Relaxed structures: amorphous In48Ga39Sn13 oxide

A learned potential made each cell by melting and quenching, and DFT then relaxed it at 0 K.

A cell of the glass, with its volume free (Ga15In19O61Sn5), relaxed in r2SCAN+rVV10:
100
Lattice="10.8234 0 0 0 10.8234 0 0 0 10.8234" pbc="T T T"
Ga 5.856 5.922 0.068
O 3.476 10.137 0.292
In 1.151 3.079 0.438
In 7.48 3.304 0.432
O 5.539 4.149 0.432
O 9.136 7.726 0.353
O 6.09 1.61 0.743
O 0.754 0.882 0.85
O 10.001 4.107 0.855
O 0.731 6.617 0.898
O 3.398 7.157 1.091
In 4.962 8.544 1.178
In 4.191 3.031 1.512
O 2.486 4.293 1.503
O 6.869 9.635 1.571
O 6.077 6.763 1.732
O 8.677 1.851 1.882
Ga 7.088 0.717 1.98
In 10.415 8.066 1.972
Ga 2.853 10.561 2.097
O 7.605 4.454 2.412
O 9.434 9.859 2.441
O 3.154 1.473 2.515
In 2.229 6.076 2.52
Sn 10.551 0.682 2.573
Sn 9.447 3.683 2.77
O 0.324 2.623 2.917
O 4.128 9.431 2.873
O 1.278 10.193 3.029
Ga 7.16 6.353 3.135
O 5.372 2.665 3.209
O 8.751 7.374 3.263
O 0.918 7.484 3.463
Sn 7.751 9.204 3.522
O 7.206 0.32 3.774
Ga 6.648 3.56 4.061
O 3.545 6.254 4.114
O 10.132 4.898 4.226
O 6.357 7.901 4.252
In 3.708 2.064 4.472
O 2.508 3.833 4.525
In 4.293 8.113 4.506
O 10.388 0.784 4.623
O 8.363 2.941 4.606
O 6.972 5.332 4.706
In 0.767 2.778 5.054
In 10.591 7.076 5.075
In 1.27 10.201 5.224
O 8.472 9.42 5.394
In 8.538 0.788 5.532
O 2.05 1.249 5.552
O 5.331 3.547 5.69
Ga 8.921 4.588 5.689
Ga 2.957 5.262 5.66
O 4.736 0.882 5.829
O 3.127 9.255 5.756
O 1.323 6.131 6.135
Ga 6.031 5.202 6.334
O 9.091 6.409 6.314
O 0.222 8.807 6.354
O 10.491 3.681 6.646
O 4.434 6.171 6.577
In 7.696 8.062 6.728
Ga 5.679 2.133 6.839
Ga 4.327 10.216 6.79
O 7.026 0.936 6.892
O 7.559 4.055 6.94
O 5.574 8.787 7.067
O 2.536 4.175 7.262
O 9.605 1.092 7.475
Sn 0.792 5.18 7.799
O 6.738 6.354 7.758
Ga 10.627 8.597 8.145
Ga 9.885 2.745 8.281
Sn 4.918 7.304 8.3
O 3.626 0.005 8.392
O 8.774 8.778 8.389
O 5.227 2.554 8.554
Ga 7.867 4.776 8.579
In 7.91 0.708 8.727
O 9.793 4.752 8.75
O 0.423 6.963 8.866
O 3.108 8.025 8.904
In 3.586 3.78 9.013
O 8.158 2.808 9.297
O 0.801 9.815 9.273
O 0.355 2.184 9.461
O 4.39 5.706 9.482
Ga 2.645 9.719 9.454
O 6.373 10.414 9.532
O 1.618 4.698 9.663
In 4.813 0.914 9.957
Ga 10.757 0.466 10.053
O 5.895 7.76 10.12
O 7.643 5.367 10.298
In 2.317 6.593 10.274
O 9.03 0 10.362
In 7.767 9.023 10.384
O 3.246 2.329 10.504
In 9.904 5.924 10.549

A cell of the glass, with its volume free (Ga16In18O61Sn5), relaxed in r2SCAN+rVV10:
100
Lattice="10.7083 0 0 0 10.7083 0 0 0 10.7083" pbc="T T T"
O 5.649 1.886 0.044
Ga 6.124 3.691 0.12
O 4.326 4.335 0.132
In 7.956 6.059 0.105
In 0.786 6.267 0.115
In 4.216 6.457 0.329
Sn 9.732 9.558 0.354
Ga 2.904 9.428 0.476
O 8.174 2.623 0.591
O 7.783 10.612 0.581
O 0.941 3.28 0.742
O 0.109 0.47 1.013
O 4.675 10.145 0.962
O 9.847 5.607 1.241
In 6.606 8.893 1.179
Ga 4.516 1.24 1.397
O 2.745 1.598 1.384
O 6.695 4.865 1.405
O 2.419 6.196 1.407
O 5.082 7.555 1.917
O 7.63 7.237 2.028
O 10.002 8.731 2.12
O 2.381 9.233 2.204
In 7.752 1.4 2.299
O 5.685 1.86 2.666
In 1.596 2.798 2.739
Ga 6.265 6.106 2.751
In 9.547 6.819 2.914
In 0.564 10.153 2.989
O 6.415 9.911 3.109
In 4.292 9.253 3.199
In 2.746 6.333 3.447
O 9.161 0.352 3.578
O 10.52 3.511 3.71
O 4.791 5.689 3.829
O 1.049 1.22 4.041
O 7.975 2.625 4.014
O 2.518 4.154 4.011
O 0.699 6.535 4.002
O 7.588 5.541 4.086
O 3.852 0.327 4.236
Ga 5.431 1.225 4.402
Ga 9.777 1.957 4.463
O 3.619 7.919 4.635
O 9.035 7.97 4.624
In 7.775 9.695 4.739
Ga 7.01 3.959 4.906
O 1.047 9.383 4.888
In 0.664 4.7 5.19
O 5.44 2.857 5.33
Ga 4.993 6.94 5.42
O 6.53 7.968 5.417
In 2.245 0.182 5.619
O 6.669 0.592 5.619
Ga 7.938 6.702 5.568
In 0.153 7.789 5.742
In 3.809 4.064 5.75
O 9.649 5.808 5.901
O 5.791 5.298 6.087
O 2.476 5.715 6.059
O 9.99 1.876 6.319
O 2.624 2.264 6.537
O 7.714 3.6 6.626
O 8.697 9.743 6.659
Ga 6.891 1.952 6.873
O 0.528 4.078 7.223
O 3.711 10.571 7.218
O 0.854 0.238 7.405
O 4.596 7.07 7.432
Ga 9.558 0.45 7.47
Ga 0.865 2.297 7.519
In 9.226 4.677 7.59
O 7.738 6.517 7.552
O 2.321 8.279 7.567
Ga 2.737 6.481 7.695
O 10.414 7.852 7.766
Ga 3.759 1.549 7.904
O 4.203 4.399 7.958
Sn 5.953 5.547 8.119
O 5.56 1.737 8.175
O 8.098 1.387 8.273
In 8.326 8.457 8.266
In 4.431 8.978 8.284
Sn 0.959 9.255 8.626
O 6.365 9.582 8.955
O 9.765 10.097 9.116
O 2.651 2.308 9.229
O 0.017 2.095 9.28
O 7.041 4.282 9.307
O 2.195 5.656 9.312
Ga 3.162 4.049 9.462
Sn 6.789 0.72 9.595
O 9.677 5.046 9.575
O 6 6.656 9.858
O 2.132 10.5 9.869
O 3.576 8.171 10.027
O 8.391 8.103 10.351
O 0.652 8.321 10.433
Ga 1.438 1.439 10.606
Sn 9.856 3.351 10.648

A cell of the glass, with its volume free (Ga15In19O61Sn5), relaxed in r2SCAN+rVV10:
100
Lattice="10.7499 0 0 0 10.7499 0 0 0 10.7499" pbc="T T T"
O 3.124 0.524 0.061
Ga 7.702 0.536 0.151
In 7.82 8.334 0.171
O 4.184 3.121 0.335
O 9.647 0.759 0.449
O 5.997 1.27 0.458
O 6.6 4.471 0.548
In 0.719 7.047 0.503
Ga 8.305 5.153 0.56
Ga 2.963 9.499 0.684
O 9.671 3.997 1.035
O 1.755 5.256 1.38
O 7.859 6.703 1.509
O 7.544 9.935 1.528
Sn 4.374 1.54 1.616
O 4.539 6.488 1.661
O 2.001 8.262 1.796
Ga 10.424 1.043 2.071
O 4.036 10.348 2.221
O 10.399 6.378 2.274
O 1.178 0.033 2.448
In 5.836 5.108 2.384
O 0.647 2.518 2.663
O 5.859 2.829 2.739
Sn 0.231 4.469 2.663
Ga 8.945 7.284 2.995
O 9.801 9.005 2.959
In 2.94 6.601 3.061
O 8.922 1.059 3.243
Ga 0.884 9.137 3.23
O 3.481 2.294 3.325
O 7.501 4.81 3.5
Sn 8.004 10.027 3.535
Ga 4.678 9.705 3.825
In 7.814 2.69 3.878
O 7.45 8.142 3.867
In 1.875 1.291 4.08
O 4.474 5.131 4.129
O 1.547 5.175 4.088
O 4.407 7.941 4.145
Ga 4.83 3.281 4.323
O 9.657 3.985 4.312
O 1.749 7.96 4.33
O 6.207 10.694 4.259
O 9.403 6.795 4.851
Ga 8.207 5.316 5.106
O 0.986 10.371 5.084
O 3.681 10.745 5.126
O 6.353 2.71 5.382
In 0.657 6.833 5.59
O 8.698 9.778 5.648
O 1.041 2.412 5.731
O 6.885 6.494 5.826
In 4.726 6.76 5.805
Ga 8.041 7.999 5.778
In 2.213 4.158 5.85
O 8.994 1.92 6.016
In 5.29 0.979 6.095
O 3.97 3.039 6.052
Ga 10.158 3.371 6.065
In 10.317 0.368 6.328
O 2.722 6.089 6.434
O 0.315 5.005 6.583
In 2.501 9.726 6.561
O 8.391 4.5 6.767
O 1.013 8.217 7.228
O 6.745 8.634 7.266
O 6.81 0.759 7.421
O 3.929 8.361 7.388
O 5.154 5.609 7.515
O 9.053 7.142 7.539
In 7.792 2.613 7.695
Ga 4.541 3.915 7.678
Ga 7.845 10.045 7.72
O 1.357 0.194 7.989
O 4.081 0.406 7.965
In 7.057 6.344 8.045
O 10.007 3.281 8.216
Sn 9.952 5.4 8.235
O 9.528 10.564 8.183
O 2.95 3.34 8.447
In 2.493 7.039 8.367
O 5.936 3.184 8.552
In 5.221 9.47 8.745
In 0.114 9.206 8.948
Sn 2.594 1.389 9.064
O 0.821 5.825 9.384
O 8.409 5.322 9.476
O 7.234 9.947 9.603
O 3.554 5.94 9.761
O 6.373 7.245 9.802
O 7.932 2.201 9.855
O 1.822 8.541 9.955
In 10.008 2.575 10.174
O 1.315 2.473 10.266
Ga 6.066 2.966 10.386
In 2.485 4.252 10.441
O 9.833 8.136 10.423
O 4.434 8.779 10.552
Ga 4.775 6.951 10.671
